Relaxed point defects in Sr2OCl2 (Ibam)

Each is one defect in a periodic cell, named by the atoms that it adds and removes. Nearby atoms may have rearranged, and its site needn't be the most stable one. Unless it was free, the lattice is the bulk crystal's, which may come from another functional.

S in place of one Cl atom (Cl19O10SSr20, charge +1), loosely relaxed in r2SCAN+rVV10:
50
Lattice="0 -11.4173 0 3.4629 -5.7086 9.274 -10.3886 -5.7086 3.0913" pbc="T T T"
O 0.003 -11.374 1.541
O -3.388 -5.747 1.538
Cl -4.715 -9.868 2.618
Cl -0.763 -7.447 2.742
S -9 -12.967 3
Sr -1.423 -10.291 3.042
Sr -8.992 -15.994 3.086
Cl -5.931 -15.544 3.133
Cl -2.547 -13.127 3.118
Cl -7.759 -7.316 3.094
Sr -4.733 -6.91 3.056
Sr -2.011 -4.659 3.103
Cl 0.976 -4.009 3.152
Sr -5.579 -12.643 3.265
Sr -8.338 -10.163 3.3
O -0.014 -11.32 4.613
O -3.372 -5.826 4.648
O -6.836 -11.299 4.694
Cl -2.698 -9.717 5.806
Sr -4.767 -16.027 6.11
Sr 1.397 -10.216 6.128
Sr -9.035 -18.186 6.195
Cl -0.986 -15.401 6.172
Cl -4.395 -13.118 6.168
Sr -8.228 -12.554 6.155
Sr -1.36 -12.422 6.18
Cl -5.997 -7.384 6.192
Cl 0.794 -7.346 6.196
Sr 2.077 -4.625 6.2
Cl -7.705 -15.464 6.342
Sr -5.562 -10.285 6.327
Sr -2.142 -6.894 6.298
O 0.017 -11.264 7.71
O -3.495 -17.086 7.83
O -6.931 -11.471 7.787
Sr -1.939 -15.819 8.998
Sr -5.048 -18.319 9.117
Cl 0.997 -15.337 9.147
Cl -7.973 -18.806 9.219
Cl -2.53 -12.997 9.197
Sr 1.491 -12.418 9.184
Cl -4.287 -9.738 9.184
Sr -5.54 -12.552 9.323
Sr 2.061 -6.756 9.295
Cl -1.059 -18.658 9.426
Sr -1.277 -10.236 9.365
Cl 2.531 -9.62 9.408
Cl -5.888 -15.479 9.565
O -6.916 -11.421 10.836
O -4.259 -17.983 11.353

S in place of one Cl atom (Cl19O10SSr20, charge +3), loosely relaxed in r2SCAN+rVV10:
50
Lattice="0 -11.4173 0 3.4629 -5.7086 9.274 -10.3886 -5.7086 3.0913" pbc="T T T"
O -3.429 -5.769 1.546
O 0.063 -11.293 1.579
Cl -0.502 -7.412 2.428
S -8.495 -12.788 2.977
Sr -5.312 -12.816 3.001
Sr -1.896 -4.721 2.977
Sr -9.016 -15.899 3.11
Cl -5.96 -15.586 3.137
Cl -2.383 -13.155 3.066
Cl -7.831 -7.203 3.057
Sr -4.711 -6.918 3.111
Sr -1.259 -10.2 3.15
Cl -5.438 -9.906 3.154
Sr -8.507 -9.993 3.265
O -7.622 -12.23 4.229
O -3.228 -5.806 4.585
O 0.093 -11.367 4.675
Cl -2.637 -9.612 5.795
Cl -4.539 -12.974 5.882
Sr -4.615 -15.929 5.968
Cl -5.979 -7.372 6.079
Cl 0.928 -7.387 6.143
Sr 2.099 -4.551 6.122
Sr -9.002 -18.191 6.183
Sr -1.402 -12.413 6.15
Cl -9.205 -9.77 6.166
Sr 1.462 -10.312 6.264
Sr -5.457 -10.211 6.335
Sr -1.99 -6.787 6.292
Cl -0.853 -15.346 6.408
Cl -7.521 -15.604 6.549
Sr -8.188 -12.812 6.518
O -3.46 -17.02 7.706
O -6.829 -11.413 7.733
O -0.05 -11.32 7.721
Sr -5.014 -18.268 8.848
Cl -2.612 -12.963 9.094
Cl -4.311 -9.682 9.099
Sr -2.219 -15.809 9.207
Sr 1.27 -12.586 9.194
Sr -1.311 -10.248 9.35
Cl 2.449 -9.625 9.314
Cl -1.041 -18.653 9.368
Sr -5.545 -12.455 9.439
Sr 2.047 -6.659 9.365
Cl -7.764 -18.819 9.58
Cl -5.62 -15.42 9.647
Cl 0.635 -15.415 9.826
O -6.994 -11.25 10.863
O -4.015 -18.12 11.053

S in place of one Cl atom (Cl19O10SSr20, charge +2, atomic moments summing to 0.7 μB), loosely relaxed in r2SCAN+rVV10:
50
Lattice="0 -11.4173 0 3.4629 -5.7086 9.274 -10.3886 -5.7086 3.0913" pbc="T T T"
O -3.409 -5.701 1.539
O 0.036 -11.406 1.561
Cl -5.116 -9.854 2.663
Cl -0.751 -7.429 2.688
Sr -8.994 -16.018 3.115
Cl -5.966 -15.559 3.116
Cl -2.536 -13.094 3.079
Sr -1.349 -10.295 3.065
Cl -7.755 -7.267 3.134
Sr -4.722 -6.889 3.057
Sr -1.984 -4.618 3.06
Cl 1.038 -4.006 3.113
S -8.842 -12.912 3.193
Sr -5.521 -12.722 3.209
Sr -8.321 -10.08 3.23
O -7.025 -11.534 4.647
O 0.046 -11.34 4.642
O -3.336 -5.782 4.606
Cl -2.772 -9.677 5.694
Sr -4.737 -15.997 6.06
Cl -4.407 -13.082 6.105
Sr -8.993 -18.201 6.211
Cl -0.906 -15.354 6.165
Sr -1.391 -12.379 6.171
Sr -5.637 -10.327 6.226
Sr 1.451 -10.25 6.18
Cl -5.976 -7.399 6.19
Cl 0.857 -7.352 6.196
Sr -2.081 -6.868 6.216
Sr 2.113 -4.572 6.23
Cl -7.679 -15.478 6.38
Sr -8.293 -12.613 6.361
O -3.427 -17.055 7.736
O -0.016 -11.246 7.712
O -6.912 -11.438 7.797
Sr -4.917 -18.322 8.975
Sr -1.939 -15.779 8.968
Cl -4.311 -9.744 9.102
Cl -2.531 -12.97 9.176
Sr 1.395 -12.427 9.201
Cl 0.977 -15.366 9.311
Sr -5.521 -12.527 9.346
Cl 2.57 -9.663 9.342
Sr 2.072 -6.778 9.32
Cl -1.112 -18.646 9.44
Sr -1.316 -10.215 9.358
Cl -7.788 -18.777 9.462
Cl -5.744 -15.482 9.559
O -6.919 -11.403 10.858
O -4.317 -18.111 11.338

One interstitial H atom (Cl20HO10Sr20, charge +1), relaxed in r2SCAN+rVV10:
51
Lattice="0 -11.4173 0 3.4629 -5.7086 9.274 -10.3886 -5.7086 3.0913" pbc="T T T"
H -0.662 -10.542 0.996
O -0.099 -11.169 1.488
O -3.441 -5.738 1.566
Sr -8.824 -15.97 2.9
Cl -5.917 -15.431 3.038
Cl -2.47 -13.074 2.978
Cl -9.482 -13.134 3.072
Sr -5.536 -12.532 3.085
Sr -8.282 -10.317 3.081
Cl -4.451 -9.72 3.138
Cl -0.899 -7.404 3.131
Sr -4.833 -6.813 3.122
Sr -2.089 -4.598 3.105
Cl 0.92 -3.991 3.108
Cl -7.93 -7.365 3.206
Sr -1.528 -10.239 3.349
O -6.935 -11.444 4.624
O -0.013 -11.431 4.631
O -3.45 -5.704 4.656
Cl -7.839 -15.476 6.068
Cl -4.332 -13.092 6.141
Sr 2.123 -4.588 6.149
Sr -9.04 -18.202 6.167
Sr -4.829 -16.007 6.195
Sr -8.3 -12.554 6.162
Sr -1.338 -12.594 6.227
Sr -5.578 -10.303 6.158
Sr 1.378 -10.336 6.204
Cl -2.543 -9.752 6.205
Cl -6.039 -7.38 6.197
Cl 0.956 -7.417 6.219
Sr -2.082 -6.815 6.207
Cl -0.854 -15.481 6.268
O -3.465 -17.125 7.734
O 0.012 -11.451 7.745
O -6.925 -11.439 7.707
Sr 2.05 -6.932 9.121
Cl -7.855 -18.812 9.236
Cl -6.035 -15.455 9.243
Sr -5.562 -12.563 9.224
Cl -0.916 -7.405 9.236
Sr -4.84 -18.237 9.266
Sr -2.098 -16.017 9.273
Cl -2.574 -13.108 9.342
Sr 1.38 -12.561 9.299
Sr -1.353 -10.332 9.297
Cl 2.57 -9.78 9.271
Cl -4.376 -9.747 9.28
Cl 0.944 -15.492 9.385
O -3.456 -17.139 10.815
O -6.903 -11.418 10.828

One interstitial H atom (Cl20HO10Sr20, atomic moments summing to 0.2 μB), relaxed in r2SCAN+rVV10:
51
Lattice="0 -11.4173 0 3.4629 -5.7086 9.274 -10.3886 -5.7086 3.0913" pbc="T T T"
H -0.657 -10.509 1.012
O -0.103 -11.155 1.489
O -3.437 -5.738 1.559
Sr -8.821 -15.956 2.899
Cl -5.912 -15.44 3.036
Cl -2.483 -13.06 3.018
Cl -9.477 -13.116 3.08
Sr -5.544 -12.535 3.082
Sr -8.285 -10.302 3.09
Cl -4.454 -9.729 3.129
Cl -0.906 -7.392 3.142
Sr -4.827 -6.818 3.118
Sr -2.083 -4.589 3.095
Cl 0.915 -3.998 3.11
Cl -7.917 -7.346 3.181
Sr -1.533 -10.232 3.356
O -6.933 -11.44 4.628
O -0.009 -11.432 4.629
O -3.445 -5.7 4.651
Cl -7.843 -15.47 6.061
Sr -9.034 -18.202 6.158
Sr -4.844 -16.029 6.19
Cl -4.355 -13.114 6.162
Sr -1.367 -12.57 6.215
Sr -8.313 -12.549 6.163
Sr 1.406 -10.362 6.208
Sr -5.564 -10.315 6.169
Cl -2.541 -9.728 6.213
Cl -6.044 -7.398 6.181
Cl 0.96 -7.45 6.215
Sr -2.058 -6.804 6.201
Sr 2.091 -4.621 6.157
Cl -0.874 -15.457 6.259
O -3.464 -17.136 7.732
O 0.008 -11.458 7.741
O -6.926 -11.443 7.714
Sr 2.051 -6.93 9.141
Cl -7.852 -18.851 9.247
Cl -6.019 -15.446 9.225
Sr -5.546 -12.55 9.237
Cl 2.576 -9.791 9.243
Sr -4.853 -18.236 9.267
Sr -2.09 -16.027 9.273
Cl -2.56 -13.113 9.335
Sr 1.388 -12.564 9.293
Sr -1.353 -10.33 9.29
Cl -4.37 -9.739 9.275
Cl -0.911 -7.41 9.262
Cl 0.939 -15.496 9.361
O -3.466 -17.131 10.816
O -6.9 -11.42 10.835

One interstitial H atom (Cl48HO24Sr48, charge -1), relaxed in r2SCAN+rVV10:
121
Lattice="6.9257 11.4173 -6.1826 10.3886 -5.7086 -9.274 -13.8514 0 -6.1826" pbc="T T T"
O 3.51 5.778 -20.098
Cl 0.979 3.977 -18.559
Sr 2.086 6.86 -18.588
Sr 1.612 1.003 -18.524
Sr 4.888 4.727 -18.514
O 0.135 -0.007 -17.005
H 3.462 -0.003 -16.996
O 10.385 5.68 -16.994
O 3.464 5.832 -17.003
Sr -2.055 -4.569 -15.496
Cl -2.495 -1.666 -15.47
Sr 1.62 -1.021 -15.491
Sr 5.316 1.007 -15.469
Sr -1.231 1.096 -15.467
Cl 9.478 1.653 -15.463
Cl -0.922 4.032 -15.475
Cl 5.949 3.972 -15.483
Cl 12.983 4.015 -15.455
Sr 8.985 4.566 -15.472
Sr 2.042 4.708 -15.503
Sr -2.12 6.777 -15.462
Cl 0.842 7.425 -15.459
Sr 4.845 6.836 -15.401
Cl 7.86 7.379 -15.421
Cl 2.443 1.932 -15.105
O 0.106 -0.026 -13.91
O 6.856 0.008 -13.913
O 10.389 5.639 -13.917
O -3.487 5.68 -13.923
O 3.412 5.739 -13.903
Cl -6.021 4.026 -12.499
Sr 2.176 -4.576 -12.399
Cl -0.803 -3.997 -12.361
Cl -4.336 -1.671 -12.365
Cl 9.499 -1.696 -12.361
Sr -1.303 -1.115 -12.404
Sr 8.272 1.1 -12.413
Cl 11.307 1.631 -12.381
Cl 7.793 4.011 -12.401
Sr 11.772 4.535 -12.369
Sr 4.761 4.557 -12.383
Sr -4.86 6.84 -12.403
Sr 9.02 6.773 -12.376
Cl 6.005 7.341 -12.373
Cl 12.921 7.337 -12.376
Cl -1.002 7.354 -12.36
Cl 2.598 9.658 -12.367
Cl -4.363 9.773 -12.446
Cl 6.024 -4.092 -12.27
Sr 5.579 -1.164 -12.327
Sr -5.573 1.118 -12.341
Sr 1.388 1.147 -12.325
Cl -2.542 1.639 -12.342
Cl 0.822 4.044 -12.273
Sr -2.194 4.554 -12.317
Sr 2.025 6.795 -12.333
Sr -1.375 10.266 -12.337
Cl 2.562 -1.66 -12.209
Cl 4.396 1.635 -12.236
O -6.931 -0.069 -10.834
O -0.01 0.014 -10.804
O 6.963 -0.012 -10.811
O 10.384 5.648 -10.839
O -3.585 5.669 -10.81
O 3.418 5.679 -10.816
Cl -7.966 3.763 -9.612
Cl -5.907 7.652 -9.622
Sr 4.836 -4.639 -9.262
Cl -9.52 -1.754 -9.331
Cl -2.529 -1.677 -9.263
Sr -5.517 -1.132 -9.307
Sr 1.368 -1.115 -9.275
Sr 8.357 -1.09 -9.275
Sr -8.335 0.973 -9.265
Sr -1.388 1.113 -9.264
Sr 5.562 1.091 -9.281
Cl -4.42 1.73 -9.254
Cl 9.556 1.675 -9.27
Cl 5.977 4.004 -9.32
Sr 2.022 4.6 -9.256
Sr 8.999 4.553 -9.282
Sr -2.251 6.811 -9.265
Sr 4.815 6.785 -9.283
Cl 0.827 7.369 -9.301
Cl 7.848 7.363 -9.337
Cl 4.394 9.697 -9.279
Cl -2.53 9.767 -9.293
Cl 7.854 -4.018 -9.223
Cl 4.402 -1.71 -9.213
Cl 2.521 1.69 -9.247
Cl -0.988 4.037 -9.205
Sr -5.093 4.686 -9.221
Sr 1.381 10.249 -9.235
O -6.919 -0.116 -7.734
O -0.005 -0.008 -7.724
O 6.952 -0.007 -7.731
O -3.603 5.708 -7.718
O 3.421 5.696 -7.735
Cl 5.983 7.37 -6.325
Cl 2.519 -1.719 -6.199
Sr -1.345 -1.154 -6.18
Sr 5.562 -1.156 -6.222
Sr -5.501 0.975 -6.206
Sr 1.356 1.111 -6.175
Cl -2.526 1.641 -6.157
Cl 4.357 1.608 -6.243
Cl -9.401 1.724 -6.204
Cl 0.895 4.026 -6.162
Sr 4.817 4.545 -6.222
Sr -2.204 4.601 -6.206
Sr 2.124 6.809 -6.128
Sr 5.614 10.29 -6.141
Cl -5.894 3.761 -5.83
O -6.882 -0.075 -4.632
O -0.001 -0.026 -4.631
O 3.543 5.718 -4.633
Sr 1.353 -1.148 -3.088
Sr -1.369 1.098 -3.087
Cl 2.532 1.638 -3.098
Sr 2.212 4.595 -3.07
O 0.002 -0.006 -1.539

F in place of one O atom (Cl48FO23Sr48, charge +1), relaxed in r2SCAN+rVV10:
120
Lattice="6.9257 11.4173 -6.1826 10.3886 -5.7086 -9.274 -13.8514 0 -6.1826" pbc="T T T"
F 3.463 5.703 -20.094
Cl 0.997 4.076 -18.701
Sr 1.359 1.12 -18.553
Sr 4.913 4.535 -18.451
Sr 2.016 6.877 -18.453
O 3.461 5.705 -17.056
O -0.007 0.007 -17.008
O 10.386 5.717 -17
Sr -2.015 -4.54 -15.553
Cl -0.875 4.032 -15.561
Cl -2.546 -1.692 -15.454
Sr 1.376 -1.103 -15.469
Sr -1.371 1.12 -15.457
Cl 2.553 1.68 -15.483
Cl 9.47 1.682 -15.461
Cl 5.981 4.029 -15.526
Cl 12.91 4.022 -15.484
Sr 2.106 4.572 -15.45
Sr 9.023 4.594 -15.457
Sr -2.095 6.817 -15.464
Sr 4.815 6.836 -15.45
Cl 0.945 7.387 -15.515
Cl 7.798 7.378 -15.542
Sr 5.561 1.097 -15.443
O 0.004 0 -13.917
O 6.933 -0.013 -13.904
O -3.45 5.693 -13.917
O 3.46 5.706 -13.925
O 10.392 5.72 -13.916
Cl -1.004 -4.077 -12.513
Sr 2.085 -4.591 -12.359
Cl -4.375 -1.692 -12.372
Cl 2.54 -1.69 -12.364
Sr -1.357 -1.116 -12.371
Sr 5.553 -1.121 -12.363
Sr -5.561 1.118 -12.358
Sr 1.371 1.111 -12.364
Sr 8.298 1.109 -12.361
Cl -2.549 1.67 -12.372
Cl 4.376 1.673 -12.38
Cl 11.311 1.691 -12.377
Cl -6.014 4.033 -12.366
Cl 0.905 4.026 -12.409
Cl 7.831 4.023 -12.413
Sr -2.093 4.586 -12.356
Sr 4.828 4.584 -12.369
Sr 11.757 4.594 -12.372
Sr -4.818 6.816 -12.373
Sr 2.084 6.816 -12.365
Sr 9.017 6.814 -12.364
Cl -0.918 7.4 -12.397
Cl 6.011 7.383 -12.385
Sr -1.372 10.308 -12.354
Cl 6.052 -4.038 -12.27
Cl 9.485 -1.679 -12.343
Cl 12.915 7.397 -12.33
Cl -4.46 9.778 -12.216
O -6.932 -0.008 -10.81
O 0.004 -0.011 -10.821
O 6.921 -0.007 -10.817
O -3.459 5.713 -10.818
O 3.456 5.698 -10.832
O 10.384 5.697 -10.824
Sr 4.839 -4.593 -9.278
Cl -2.557 -1.686 -9.285
Cl 4.383 -1.691 -9.259
Sr -5.556 -1.103 -9.26
Sr 1.374 -1.121 -9.274
Sr 8.287 -1.114 -9.27
Sr -8.294 1.119 -9.264
Sr -1.367 1.11 -9.279
Sr 5.555 1.113 -9.274
Cl -4.378 1.68 -9.266
Cl 2.553 1.672 -9.267
Cl 9.478 1.667 -9.28
Cl -7.848 4.037 -9.273
Cl -0.908 4.024 -9.281
Cl 6.013 4.023 -9.289
Sr -4.834 4.593 -9.273
Sr 2.092 4.586 -9.277
Sr 9.02 4.579 -9.274
Sr -2.081 6.809 -9.265
Sr 4.829 6.806 -9.289
Cl -6.014 7.399 -9.281
Cl 0.92 7.392 -9.286
Cl 7.843 7.384 -9.264
Cl -2.52 9.728 -9.25
Sr 1.365 10.306 -9.269
Cl -9.508 -1.678 -9.181
Cl 4.406 9.739 -9.214
Cl 7.928 -4.074 -9.123
O -6.929 -0.001 -7.716
O -0.002 -0.009 -7.727
O 6.923 0 -7.721
O -3.464 5.705 -7.726
O 3.463 5.706 -7.736
Sr 5.476 10.245 -6.28
Cl -4.376 -1.686 -6.154
Cl 2.548 -1.69 -6.151
Sr -1.37 -1.116 -6.183
Sr 5.546 -1.102 -6.179
Sr -5.559 1.118 -6.178
Sr 1.369 1.111 -6.191
Cl -9.457 1.687 -6.207
Cl -6.014 4.024 -6.176
Cl 0.917 4.024 -6.173
Sr -2.089 4.59 -6.182
Sr 4.831 4.594 -6.187
Sr 2.08 6.814 -6.198
Cl 6.017 7.399 -6.181
Cl -2.553 1.674 -6.146
Cl 4.366 1.683 -6.139
O -6.929 0.012 -4.628
O 0.003 -0.002 -4.626
O 3.464 5.721 -4.648
Sr 1.357 -1.134 -3.099
Sr -1.35 1.135 -3.101
Sr 2.094 4.61 -3.106
Cl 2.517 1.68 -3.025
O 0 -0.003 -1.495

La in place of one Sr atom (Cl20LaO10Sr19, charge +1), loosely relaxed in r2SCAN+rVV10:
50
Lattice="0 -11.4173 0 3.4629 -5.7086 9.274 -10.3886 -5.7086 3.0913" pbc="T T T"
O 0.063 -11.363 1.474
O -3.46 -5.707 1.547
Cl -2.498 -13.083 2.993
La -9.099 -16.041 3.091
Cl -6.046 -15.47 3.087
Cl -9.498 -13.123 3.086
Sr -5.551 -12.54 3.081
Sr -8.285 -10.311 3.086
Sr -1.392 -10.281 3.113
Cl -4.372 -9.744 3.08
Cl -7.859 -7.377 3.094
Cl -0.879 -7.393 3.132
Sr -4.812 -6.829 3.101
Sr -2.081 -4.597 3.092
Cl 0.935 -4.029 3.114
O -6.93 -11.432 4.632
O -0.011 -11.412 4.615
O -3.452 -5.697 4.637
Cl -7.864 -15.466 6.124
Cl -4.371 -13.099 6.149
Sr -9.004 -18.269 6.237
Sr -4.826 -16.011 6.183
Cl -0.881 -15.438 6.2
Sr -8.277 -12.539 6.19
Sr -1.377 -12.535 6.183
Sr -5.553 -10.305 6.162
Sr 1.347 -10.292 6.189
Cl -2.552 -9.727 6.19
Cl -6.018 -7.388 6.169
Sr -2.073 -6.807 6.182
Sr 2.092 -4.571 6.157
Cl 0.979 -7.365 6.28
O -3.452 -17.123 7.723
O -6.913 -11.418 7.748
O -0.009 -11.42 7.724
Cl -7.846 -18.796 9.246
Cl -6.042 -15.449 9.229
Sr -5.534 -12.571 9.227
Sr -4.823 -18.236 9.257
Sr -2.082 -16.017 9.271
Cl 0.977 -15.471 9.283
Cl -2.561 -13.106 9.274
Sr 1.353 -12.53 9.272
Sr -1.386 -10.317 9.276
Cl -4.407 -9.755 9.322
Cl 2.572 -9.742 9.273
Cl -0.94 -7.407 9.275
Sr 2.014 -6.876 9.276
O -3.465 -17.128 10.817
O -6.858 -11.37 10.892

La in place of one Sr atom (Cl20LaO10Sr19, atomic moments summing to 0.3 μB), loosely relaxed in r2SCAN+rVV10:
50
Lattice="0 -11.4173 0 3.4629 -5.7086 9.274 -10.3886 -5.7086 3.0913" pbc="T T T"
O 0.036 -11.4 1.467
O -3.471 -5.724 1.545
Cl -2.508 -13.09 3.021
La -9.06 -16.057 3.088
Cl -6.028 -15.441 3.081
Cl -9.516 -13.072 3.094
Sr -5.542 -12.532 3.098
Sr -8.302 -10.323 3.107
Sr -1.363 -10.283 3.078
Cl -4.358 -9.737 3.081
Cl -7.869 -7.427 3.086
Sr -4.849 -6.819 3.104
Sr -2.092 -4.604 3.084
Cl 0.925 -4.035 3.131
Cl -0.891 -7.385 3.161
O -6.918 -11.433 4.65
O 0.005 -11.421 4.595
O -3.466 -5.699 4.638
Sr -8.976 -18.257 6.177
Sr -4.846 -16.022 6.191
Cl -7.858 -15.458 6.177
Cl -0.892 -15.449 6.211
Cl -4.362 -13.112 6.155
Sr -8.287 -12.547 6.192
Sr -1.365 -12.535 6.155
Sr -5.55 -10.318 6.197
Sr 1.366 -10.302 6.168
Cl -2.545 -9.734 6.181
Cl -6.006 -7.404 6.161
Sr -2.095 -6.815 6.19
Sr 2.1 -4.582 6.177
Cl 0.947 -7.374 6.273
O -3.468 -17.132 7.737
O -0.007 -11.419 7.711
O -6.915 -11.438 7.762
Cl -7.848 -18.802 9.232
Cl -6.026 -15.453 9.25
Sr -4.837 -18.248 9.291
Sr -2.091 -16.026 9.282
Cl 0.963 -15.467 9.283
Cl -2.552 -13.117 9.266
Sr -5.519 -12.557 9.281
Sr 1.357 -12.532 9.261
Sr -1.393 -10.329 9.269
Cl 2.562 -9.755 9.284
Cl -4.4 -9.747 9.263
Cl -0.946 -7.415 9.286
Sr 2.022 -6.884 9.271
O -3.461 -17.131 10.833
O -6.89 -11.399 10.894

La in place of one Sr atom (Cl20LaO10Sr19, charge +1), relaxed in HSE06:
50
Lattice="0 -11.4173 0 3.4629 -5.7086 9.274 -10.3886 -5.7086 3.0913" pbc="T T T"
O 0.069 -11.359 1.472
O -3.464 -5.709 1.548
Cl -2.506 -13.088 2.987
La -9.09 -16.058 3.093
Cl -6.078 -15.466 3.087
Cl -9.503 -13.163 3.086
Sr -5.562 -12.535 3.081
Sr -8.275 -10.316 3.086
Sr -1.386 -10.287 3.118
Cl -4.363 -9.737 3.083
Cl -7.851 -7.363 3.086
Cl -0.866 -7.404 3.136
Sr -4.809 -6.82 3.102
Sr -2.09 -4.607 3.09
Cl 0.924 -4.021 3.112
O -6.928 -11.43 4.633
O -0.012 -11.415 4.615
O -3.454 -5.697 4.636
Cl -7.856 -15.457 6.12
Cl -4.359 -13.105 6.146
Sr -9.005 -18.258 6.241
Sr -4.821 -16.02 6.183
Cl -0.869 -15.431 6.201
Sr -8.269 -12.535 6.187
Sr -1.368 -12.529 6.188
Sr -5.56 -10.31 6.167
Sr 1.344 -10.302 6.185
Cl -2.564 -9.722 6.183
Cl -6.033 -7.399 6.165
Sr -2.083 -6.801 6.183
Sr 2.097 -4.576 6.15
Cl 0.972 -7.369 6.287
O -3.453 -17.121 7.723
O -6.915 -11.42 7.747
O -0.008 -11.415 7.725
Cl -7.83 -18.808 9.249
Cl -6.047 -15.438 9.236
Sr -5.537 -12.558 9.224
Sr -4.814 -18.232 9.252
Sr -2.091 -16.023 9.272
Cl 0.971 -15.463 9.287
Cl -2.576 -13.113 9.271
Sr 1.342 -12.523 9.27
Sr -1.383 -10.325 9.277
Cl -4.4 -9.747 9.328
Cl 2.587 -9.733 9.275
Cl -0.926 -7.413 9.277
Sr 2.017 -6.868 9.275
O -3.467 -17.131 10.815
O -6.855 -11.36 10.896

La in place of one Sr atom (Cl20LaO10Sr19, atomic moments summing to 0.3 μB), relaxed in HSE06:
50
Lattice="0 -11.4173 0 3.4629 -5.7086 9.274 -10.3886 -5.7086 3.0913" pbc="T T T"
O 0.027 -11.393 1.455
O -3.476 -5.718 1.545
Cl -2.515 -13.095 3.024
La -9.032 -16.051 3.08
Cl -6.067 -15.424 3.08
Cl -9.501 -13.101 3.094
Sr -5.534 -12.507 3.097
Sr -8.296 -10.325 3.106
Sr -1.342 -10.28 3.067
Cl -4.342 -9.72 3.066
Cl -7.859 -7.406 3.074
Cl -0.879 -7.386 3.145
Sr -4.847 -6.81 3.101
Sr -2.096 -4.615 3.084
Cl 0.913 -4.016 3.129
O -6.909 -11.427 4.649
O 0.021 -11.421 4.58
O -3.472 -5.697 4.637
Sr -8.975 -18.235 6.138
Sr -1.335 -12.526 6.145
Cl -2.547 -9.738 6.135
Sr -4.841 -16.032 6.195
Cl -7.832 -15.431 6.194
Cl -0.891 -15.447 6.202
Cl -4.337 -13.117 6.156
Sr -8.281 -12.528 6.186
Sr -5.556 -10.321 6.204
Sr 1.372 -10.311 6.152
Cl -6.015 -7.414 6.153
Sr -2.113 -6.818 6.184
Sr 2.115 -4.584 6.179
Cl 0.926 -7.382 6.263
O -3.472 -17.133 7.738
O 0.007 -11.414 7.707
O -6.912 -11.44 7.764
Cl -7.83 -18.811 9.238
Cl -4.37 -9.729 9.238
Sr -4.836 -18.238 9.298
Sr -2.109 -16.024 9.282
Cl 0.935 -15.451 9.269
Cl -6.024 -15.432 9.29
Cl -2.552 -13.114 9.255
Sr -5.521 -12.532 9.306
Sr 1.36 -12.518 9.268
Sr -1.372 -10.325 9.26
Cl 2.559 -9.727 9.299
Cl -0.928 -7.408 9.276
Sr 2.034 -6.864 9.267
O -3.457 -17.134 10.833
O -6.904 -11.396 10.892

La in place of one Sr atom (Cl20LaO10Sr19, charge -1), loosely relaxed in HSE06:
50
Lattice="0 -11.4173 0 3.4629 -5.7086 9.274 -10.3886 -5.7086 3.0913" pbc="T T T"
O 0.029 -11.404 1.452
O -3.478 -5.723 1.54
Cl -2.526 -13.092 3.041
Sr -1.334 -10.275 3.049
La -9.03 -16.054 3.085
Cl -6.03 -15.405 3.075
Cl -9.53 -13.062 3.097
Sr -5.547 -12.514 3.105
Sr -8.311 -10.328 3.111
Cl -4.337 -9.72 3.073
Cl -7.871 -7.438 3.083
Sr -4.873 -6.796 3.097
Sr -2.097 -4.614 3.076
Cl 0.906 -4.015 3.134
Cl -0.888 -7.376 3.168
O 0.018 -11.414 4.58
O -3.479 -5.689 4.635
O -6.911 -11.424 4.655
Sr -8.952 -18.226 6.138
Sr -1.341 -12.52 6.136
Sr -4.865 -16.037 6.197
Cl -7.846 -15.426 6.199
Cl -0.884 -15.436 6.21
Cl -4.334 -13.12 6.158
Sr -8.297 -12.529 6.187
Sr -5.553 -10.329 6.213
Sr 1.384 -10.312 6.154
Cl -2.551 -9.724 6.161
Cl -6.003 -7.428 6.161
Sr -2.107 -6.8 6.181
Sr 2.119 -4.58 6.193
Cl 0.926 -7.381 6.259
O -3.473 -17.136 7.738
O -0.002 -11.412 7.704
O -6.916 -11.439 7.768
Cl -7.834 -18.802 9.225
Cl -4.377 -9.731 9.227
Sr -4.848 -18.239 9.311
Sr -2.101 -16.031 9.283
Cl 0.939 -15.455 9.273
Cl -6.026 -15.438 9.255
Cl -2.552 -13.13 9.257
Sr -5.509 -12.534 9.311
Sr 1.365 -12.522 9.259
Sr -1.395 -10.341 9.262
Cl 2.564 -9.748 9.282
Cl -0.932 -7.423 9.281
Sr 2.034 -6.872 9.266
O -3.456 -17.126 10.836
O -6.897 -11.407 10.9

Ti in place of one Sr atom (Cl20O10Sr19Ti, charge +2), loosely relaxed in r2SCAN+rVV10:
50
Lattice="0 -11.4173 0 3.4629 -5.7086 9.274 -10.3886 -5.7086 3.0913" pbc="T T T"
O 0.239 -11.195 1.343
O -3.508 -5.638 1.545
Cl -2.44 -12.989 2.91
Cl -9.588 -13.992 3.042
Ti -9.191 -16.347 3.078
Cl -6.689 -15.665 3.068
Sr -5.658 -12.693 3.121
Sr -8.221 -10.255 3.091
Sr -1.396 -10.166 3.104
Cl -4.524 -9.728 3.071
Cl -0.865 -7.29 3.107
Cl -8.043 -7.237 3.099
Sr -4.874 -6.734 3.121
Sr -2.063 -4.539 3.064
Cl 1.014 -3.926 3.156
O 0.02 -11.353 4.529
O -6.995 -11.512 4.642
O -3.489 -5.562 4.624
Cl -2.473 -9.674 5.968
Cl -4.324 -13.068 6.127
Sr -1.33 -12.513 6.094
Sr -5.549 -10.311 6.125
Cl -5.96 -7.386 6.09
Sr -2.079 -6.74 6.141
Cl -0.821 -15.414 6.202
Sr 1.371 -10.237 6.172
Sr 2.161 -4.452 6.166
Sr -8.864 -18.167 6.251
Sr -4.818 -15.974 6.274
Sr -8.29 -12.536 6.276
Cl -7.77 -15.401 6.439
Cl 1.063 -7.271 6.418
O -3.436 -17.135 7.745
O 0.008 -11.43 7.686
O -6.903 -11.395 7.797
Cl -4.34 -9.765 8.963
Cl -7.806 -18.695 9.228
Sr -4.81 -18.31 9.232
Sr -5.42 -12.525 9.179
Sr -1.418 -10.341 9.192
Cl 0.922 -15.571 9.336
Cl -2.508 -13.154 9.33
Sr 1.272 -12.564 9.292
Cl 2.615 -9.807 9.342
Cl -0.952 -7.457 9.319
Sr 1.975 -6.92 9.287
Sr -2.109 -16.069 9.356
Cl -5.928 -15.391 9.421
O -3.523 -17.258 10.868
O -6.688 -11.227 11.007
